Relaxed structures from a DFT study of CH3F adsorbed on TiN(111), with a full layer of NH in the places of the next N

They can include metastable forms and reference structures, such as a clean host or a free molecule. Learned potentials proposed many of the starting structures, and made any amorphous part.

A slab (CFH15N48O12Ti48), relaxed in r2SCAN+rVV10 with the first 48 atoms held:
125
Lattice="10.3475 0 0 -5.1737 8.9612 0 0 0 27" pbc="T T F"
O 1.725 0 5
O 6.898 0 5
O -0.862 1.494 5
O 4.311 1.494 5
O 1.725 2.987 5
O 6.898 2.987 5
O -0.862 4.481 5
O 4.311 4.481 5
O -3.449 5.974 5
O 1.725 5.974 5
O -0.862 7.468 5
O 4.311 7.468 5
Ti 3.449 0 5.95
Ti 8.623 0 5.95
Ti 0.862 1.494 5.95
Ti 6.036 1.494 5.95
Ti -1.725 2.987 5.95
Ti 3.449 2.987 5.95
Ti 0.862 4.481 5.95
Ti 6.036 4.481 5.95
Ti -1.725 5.974 5.95
Ti 3.449 5.974 5.95
Ti -4.311 7.468 5.95
Ti 0.862 7.468 5.95
N 0 0 7.17
N 5.174 0 7.17
N 2.587 1.494 7.17
N 7.761 1.494 7.17
N 0 2.987 7.17
N 5.174 2.987 7.17
N -2.587 4.481 7.17
N 2.587 4.481 7.17
N 0 5.974 7.17
N 5.174 5.974 7.17
N -2.587 7.468 7.17
N 2.587 7.468 7.17
Ti 1.725 0 8.389
Ti 6.898 0 8.389
Ti -0.862 1.494 8.389
Ti 4.311 1.494 8.389
Ti 1.725 2.987 8.389
Ti 6.898 2.987 8.389
Ti -0.862 4.481 8.389
Ti 4.311 4.481 8.389
Ti -3.449 5.974 8.389
Ti 1.725 5.974 8.389
Ti -0.862 7.468 8.389
Ti 4.311 7.468 8.389
N 3.448 0.001 9.611
N 8.623 0 9.611
N 0.863 1.493 9.612
N 6.036 1.494 9.61
N -1.724 2.987 9.61
N 3.449 2.987 9.611
N 0.863 4.48 9.61
N 6.036 4.481 9.61
N -1.725 5.975 9.61
N 3.449 5.975 9.61
N -4.312 7.469 9.611
N 0.862 7.468 9.61
Ti 0.002 0.001 10.84
Ti 5.176 0.002 10.835
Ti 2.586 1.494 10.841
Ti 7.761 1.495 10.834
Ti 0 2.99 10.836
Ti 5.175 2.989 10.833
Ti -2.586 4.48 10.831
Ti 2.587 4.483 10.835
Ti 0.001 5.975 10.832
Ti 5.173 5.973 10.835
Ti -2.588 7.471 10.838
Ti 2.586 7.468 10.833
N 6.897 0.001 12.05
N -0.862 4.48 12.049
N 6.897 5.974 12.048
N -0.861 7.47 12.049
N 1.724 0.001 12.062
N -0.862 1.496 12.052
N 4.312 1.493 12.052
N 1.723 2.988 12.053
N 6.899 2.988 12.051
N 4.312 4.483 12.051
N 1.725 5.975 12.051
N 4.312 7.467 12.051
Ti 3.448 0 13.296
Ti 8.616 0.005 13.274
Ti 0.865 1.498 13.297
Ti 6.033 1.497 13.285
Ti -1.724 2.989 13.286
Ti 3.455 2.998 13.276
Ti 0.868 4.484 13.285
Ti 6.041 4.487 13.283
Ti -1.718 5.971 13.27
Ti 3.455 5.983 13.287
Ti -4.306 7.474 13.296
Ti 0.861 7.469 13.283
N 5.173 0 14.36
N 10.341 0.001 14.355
N 2.59 1.5 14.357
N 7.76 1.493 14.355
N 0 2.989 14.361
N 5.174 2.989 14.355
N -2.585 4.484 14.354
N 2.589 4.482 14.356
N -0.001 5.974 14.354
N 5.177 5.977 14.36
N -2.583 7.462 14.352
N 2.587 7.471 14.355
H 7.744 1.488 15.369
H 2.639 1.562 15.368
H -0.018 2.999 15.375
H 5.178 2.99 15.369
H -2.588 4.494 15.369
H 2.586 4.482 15.37
H -0.024 5.969 15.368
H 5.189 5.958 15.375
H -2.532 7.331 15.357
H 2.569 7.459 15.369
H -0.001 8.938 15.374
H 5.057 8.943 15.362
H -3.49 8.927 16.484
F -2.781 7.346 17.529
C -3.393 8.6 17.521
H -4.374 8.507 17.99
H 2.405 0.33 18.089

A slab (CFH15N48O12Ti48), relaxed in r2SCAN+rVV10 with the first 48 atoms held:
125
Lattice="10.3475 0 0 -5.1737 8.9612 0 0 0 27" pbc="T T F"
O 1.725 0 5
O 6.898 0 5
O -0.862 1.494 5
O 4.311 1.494 5
O 1.725 2.987 5
O 6.898 2.987 5
O -0.862 4.481 5
O 4.311 4.481 5
O -3.449 5.974 5
O 1.725 5.974 5
O -0.862 7.468 5
O 4.311 7.468 5
Ti 3.449 0 5.95
Ti 8.623 0 5.95
Ti 0.862 1.494 5.95
Ti 6.036 1.494 5.95
Ti -1.725 2.987 5.95
Ti 3.449 2.987 5.95
Ti 0.862 4.481 5.95
Ti 6.036 4.481 5.95
Ti -1.725 5.974 5.95
Ti 3.449 5.974 5.95
Ti -4.311 7.468 5.95
Ti 0.862 7.468 5.95
N 0 0 7.17
N 5.174 0 7.17
N 2.587 1.494 7.17
N 7.761 1.494 7.17
N 0 2.987 7.17
N 5.174 2.987 7.17
N -2.587 4.481 7.17
N 2.587 4.481 7.17
N 0 5.974 7.17
N 5.174 5.974 7.17
N -2.587 7.468 7.17
N 2.587 7.468 7.17
Ti 1.725 0 8.389
Ti 6.898 0 8.389
Ti -0.862 1.494 8.389
Ti 4.311 1.494 8.389
Ti 1.725 2.987 8.389
Ti 6.898 2.987 8.389
Ti -0.862 4.481 8.389
Ti 4.311 4.481 8.389
Ti -3.449 5.974 8.389
Ti 1.725 5.974 8.389
Ti -0.862 7.468 8.389
Ti 4.311 7.468 8.389
N 3.449 0.001 9.611
N 8.623 0 9.61
N 0.863 1.494 9.611
N 6.036 1.493 9.611
N -1.724 2.987 9.611
N 3.449 2.987 9.612
N 0.862 4.48 9.611
N 6.037 4.481 9.609
N -1.724 5.974 9.61
N 3.449 5.975 9.609
N -4.311 7.468 9.61
N 0.862 7.468 9.611
Ti 0.001 0.002 10.835
Ti 5.174 0.002 10.837
Ti 2.587 1.494 10.839
Ti 7.762 1.493 10.836
Ti 0.001 2.988 10.837
Ti 5.176 2.989 10.835
Ti -2.587 4.481 10.833
Ti 2.587 4.484 10.835
Ti -0.001 5.975 10.836
Ti 5.173 5.972 10.83
Ti -2.585 7.47 10.835
Ti 2.587 7.468 10.833
N -3.449 5.973 12.046
N 4.31 7.467 12.046
N 1.726 0.003 12.054
N 6.898 0 12.051
N -0.861 1.494 12.054
N 4.312 1.492 12.053
N 1.723 2.987 12.053
N 6.898 2.988 12.052
N -0.862 4.481 12.051
N 4.313 4.483 12.05
N 1.725 5.974 12.052
N -0.863 7.469 12.054
Ti 8.622 0.006 13.282
Ti 0.86 1.493 13.298
Ti 6.035 1.5 13.286
Ti -1.725 2.992 13.282
Ti 3.453 2.993 13.275
Ti 0.868 4.483 13.286
Ti 6.038 4.489 13.286
Ti -1.719 5.976 13.282
Ti 3.455 5.98 13.286
Ti -4.309 7.472 13.267
Ti 0.867 7.47 13.282
Ti -1.724 8.959 13.299
N 5.175 0.001 14.36
N 2.589 1.497 14.355
N 7.759 1.495 14.355
N 0 2.989 14.36
N 5.173 2.989 14.355
N -2.587 4.484 14.357
N 2.589 4.481 14.355
N 0.003 5.973 14.355
N 5.177 5.979 14.355
N -2.588 7.463 14.352
N 2.59 7.47 14.357
N 5.171 8.958 14.352
H 2.613 1.541 15.366
H 7.76 1.483 15.369
H -0.023 2.996 15.374
H 5.173 2.996 15.369
H 2.595 4.484 15.369
H 7.748 4.48 15.371
H -0.009 5.967 15.369
H 5.194 6.009 15.369
H -2.674 7.383 15.359
H 2.593 7.457 15.371
H 5.147 8.845 15.36
H 0.021 8.945 15.374
H 1.217 0.874 17.088
H -2.418 8.928 17.065
F -4.101 7.826 17.286
C 1.772 0.044 17.53
H 1.864 0.174 18.609

A slab (CFH15N48O12Ti48), relaxed in rev-vdW-DF2 with the first 48 atoms held:
125
Lattice="10.362 0 0 -5.181 8.9737 0 0 0 27.0378" pbc="T T F"
O 1.727 0 5.007
O 6.908 0 5.007
O -0.863 1.496 5.007
O 4.317 1.496 5.007
O 1.727 2.991 5.007
O 6.908 2.991 5.007
O -0.863 4.487 5.007
O 4.317 4.487 5.007
O -3.454 5.982 5.007
O 1.727 5.982 5.007
O -0.863 7.479 5.007
O 4.317 7.479 5.007
Ti 3.454 0 5.958
Ti 8.635 0 5.958
Ti 0.863 1.496 5.958
Ti 6.045 1.496 5.958
Ti -1.727 2.991 5.958
Ti 3.454 2.991 5.958
Ti 0.863 4.487 5.958
Ti 6.045 4.487 5.958
Ti -1.727 5.982 5.958
Ti 3.454 5.982 5.958
Ti -4.317 7.479 5.958
Ti 0.863 7.479 5.958
N 0 0 7.18
N 5.181 0 7.18
N 2.591 1.496 7.18
N 7.772 1.496 7.18
N 0 2.991 7.18
N 5.181 2.991 7.18
N -2.591 4.487 7.18
N 2.591 4.487 7.18
N 0 5.982 7.18
N 5.181 5.982 7.18
N -2.591 7.479 7.18
N 2.591 7.479 7.18
Ti 1.727 0 8.401
Ti 6.908 0 8.401
Ti -0.863 1.496 8.401
Ti 4.317 1.496 8.401
Ti 1.727 2.991 8.401
Ti 6.908 2.991 8.401
Ti -0.863 4.487 8.401
Ti 4.317 4.487 8.401
Ti -3.454 5.982 8.401
Ti 1.727 5.982 8.401
Ti -0.863 7.479 8.401
Ti 4.317 7.479 8.401
N 3.454 0.001 9.624
N 8.635 0.001 9.623
N 0.864 1.496 9.624
N 6.044 1.496 9.624
N -1.726 2.991 9.624
N 3.454 2.992 9.625
N 0.864 4.487 9.624
N 6.045 4.487 9.623
N -1.726 5.983 9.623
N 3.454 5.983 9.623
N -4.317 7.479 9.623
N 0.863 7.479 9.624
Ti -2.59 4.488 10.849
Ti 5.18 5.982 10.847
Ti 2.591 7.479 10.849
Ti 0.001 0.003 10.851
Ti 5.181 0.002 10.853
Ti 2.591 1.497 10.854
Ti 7.773 1.496 10.851
Ti 0.002 2.993 10.852
Ti 5.184 2.993 10.851
Ti 2.591 4.49 10.851
Ti 0 5.984 10.851
Ti -2.589 7.48 10.851
N 1.728 0.002 12.069
N 6.908 0.001 12.068
N -0.862 1.496 12.07
N 4.318 1.495 12.069
N 1.726 2.991 12.069
N 6.908 2.992 12.068
N -0.863 4.487 12.068
N 4.319 4.489 12.067
N -3.453 5.981 12.063
N 1.728 5.983 12.068
N -0.864 7.48 12.07
N 4.316 7.478 12.063
Ti 8.634 0.005 13.299
Ti 0.861 1.495 13.31
Ti 6.044 1.501 13.301
Ti -1.728 2.996 13.298
Ti 3.457 2.996 13.293
Ti 0.868 4.489 13.301
Ti 6.046 4.494 13.3
Ti -1.722 5.984 13.298
Ti 3.459 5.987 13.3
Ti -4.316 7.481 13.284
Ti 0.868 7.48 13.298
Ti -1.726 8.972 13.311
N 5.182 0.001 14.385
N 2.592 1.498 14.38
N 7.77 1.497 14.382
N 0 2.993 14.385
N 5.18 2.993 14.381
N -2.59 4.49 14.383
N 2.593 4.487 14.381
N 0.002 5.982 14.381
N 5.184 5.987 14.38
N -2.591 7.475 14.378
N 2.593 7.48 14.383
N 5.179 8.972 14.379
H 2.611 1.533 15.401
H 7.771 1.487 15.405
H -0.021 2.999 15.408
H 5.182 3.001 15.405
H 2.598 4.492 15.405
H 7.761 4.488 15.407
H -0.008 5.978 15.405
H 5.198 6.011 15.404
H -2.668 7.416 15.397
H 2.596 7.469 15.407
H 5.168 8.879 15.398
H 0.019 8.96 15.408
H 2.837 0.072 17.267
H 1.276 0.973 17.292
F -4.033 7.917 17.43
C 1.837 0.129 17.72
H 1.912 0.23 18.811

A slab (CFH15N48O12Ti48), relaxed in vdW-DF2 with the first 48 atoms held:
125
Lattice="10.6041 0 0 -5.3021 9.1834 0 0 0 27.6696" pbc="T T F"
O 1.768 0 5.124
O 7.069 0 5.124
O -0.883 1.531 5.124
O 4.418 1.531 5.124
O 1.768 3.061 5.124
O 7.069 3.061 5.124
O -0.883 4.592 5.124
O 4.418 4.592 5.124
O -3.535 6.122 5.124
O 1.768 6.122 5.124
O -0.883 7.653 5.124
O 4.418 7.653 5.124
Ti 3.534 0 6.098
Ti 8.837 0 6.098
Ti 0.883 1.531 6.098
Ti 6.186 1.531 6.098
Ti -1.768 3.061 6.098
Ti 3.534 3.061 6.098
Ti 0.883 4.592 6.098
Ti 6.186 4.592 6.098
Ti -1.768 6.122 6.098
Ti 3.534 6.122 6.098
Ti -4.418 7.653 6.098
Ti 0.883 7.653 6.098
N 0 0 7.348
N 5.302 0 7.348
N 2.651 1.531 7.348
N 7.953 1.531 7.348
N 0 3.061 7.348
N 5.302 3.061 7.348
N -2.651 4.592 7.348
N 2.651 4.592 7.348
N 0 6.122 7.348
N 5.302 6.122 7.348
N -2.651 7.653 7.348
N 2.651 7.653 7.348
Ti 1.768 0 8.597
Ti 7.069 0 8.597
Ti -0.883 1.531 8.597
Ti 4.418 1.531 8.597
Ti 1.768 3.061 8.597
Ti 7.069 3.061 8.597
Ti -0.883 4.592 8.597
Ti 4.418 4.592 8.597
Ti -3.535 6.122 8.597
Ti 1.768 6.122 8.597
Ti -0.883 7.653 8.597
Ti 4.418 7.653 8.597
N 3.535 0.001 9.848
N 8.837 0.001 9.847
N 0.884 1.531 9.848
N 6.186 1.531 9.848
N -1.767 3.061 9.848
N 3.535 3.062 9.848
N 0.884 4.592 9.848
N 6.186 4.592 9.846
N -1.767 6.123 9.847
N 3.534 6.123 9.846
N -4.418 7.654 9.847
N 0.883 7.654 9.848
Ti 0 0.003 11.102
Ti 5.302 0.003 11.105
Ti 2.651 1.531 11.106
Ti 7.954 1.53 11.104
Ti 0.002 3.063 11.105
Ti 5.306 3.064 11.103
Ti -2.651 4.593 11.102
Ti 2.651 4.596 11.102
Ti -0.001 6.123 11.104
Ti 5.301 6.12 11.098
Ti -2.648 7.655 11.102
Ti 2.652 7.654 11.102
N 1.769 0.002 12.347
N 7.07 0 12.347
N -0.883 1.531 12.348
N 4.419 1.53 12.348
N 1.766 3.062 12.347
N 7.069 3.062 12.347
N -0.884 4.592 12.346
N 4.419 4.593 12.345
N -3.534 6.121 12.341
N 1.768 6.123 12.347
N -0.884 7.654 12.349
N 4.417 7.653 12.342
Ti 8.837 0.006 13.617
Ti 0.881 1.53 13.625
Ti 6.185 1.536 13.617
Ti -1.768 3.066 13.612
Ti 3.538 3.066 13.605
Ti 0.889 4.593 13.617
Ti 6.187 4.599 13.617
Ti -1.762 6.125 13.615
Ti 3.54 6.127 13.617
Ti -4.417 7.656 13.595
Ti 0.888 7.655 13.612
Ti -1.767 9.181 13.628
N 5.303 0.001 14.699
N 2.652 1.532 14.694
N 7.951 1.532 14.695
N 0.001 3.062 14.698
N 5.301 3.063 14.694
N -2.651 4.595 14.696
N 2.653 4.592 14.694
N 0.002 6.121 14.694
N 5.305 6.126 14.693
N -2.653 7.649 14.691
N 2.654 7.654 14.696
N 5.3 9.181 14.691
H 7.954 1.527 15.714
H 2.667 1.57 15.711
H -0.017 3.067 15.717
H 5.3 3.071 15.714
H 2.66 4.595 15.714
H 7.946 4.595 15.715
H -0.004 6.12 15.714
H 5.321 6.155 15.712
H -2.728 7.599 15.705
H 2.658 7.647 15.716
H 5.303 9.102 15.708
H 0.019 9.173 15.718
H 2.932 0.033 17.572
H 1.419 0.983 17.725
F -4.101 8.131 17.721
C 1.965 0.106 18.07
H 2.08 0.115 19.152
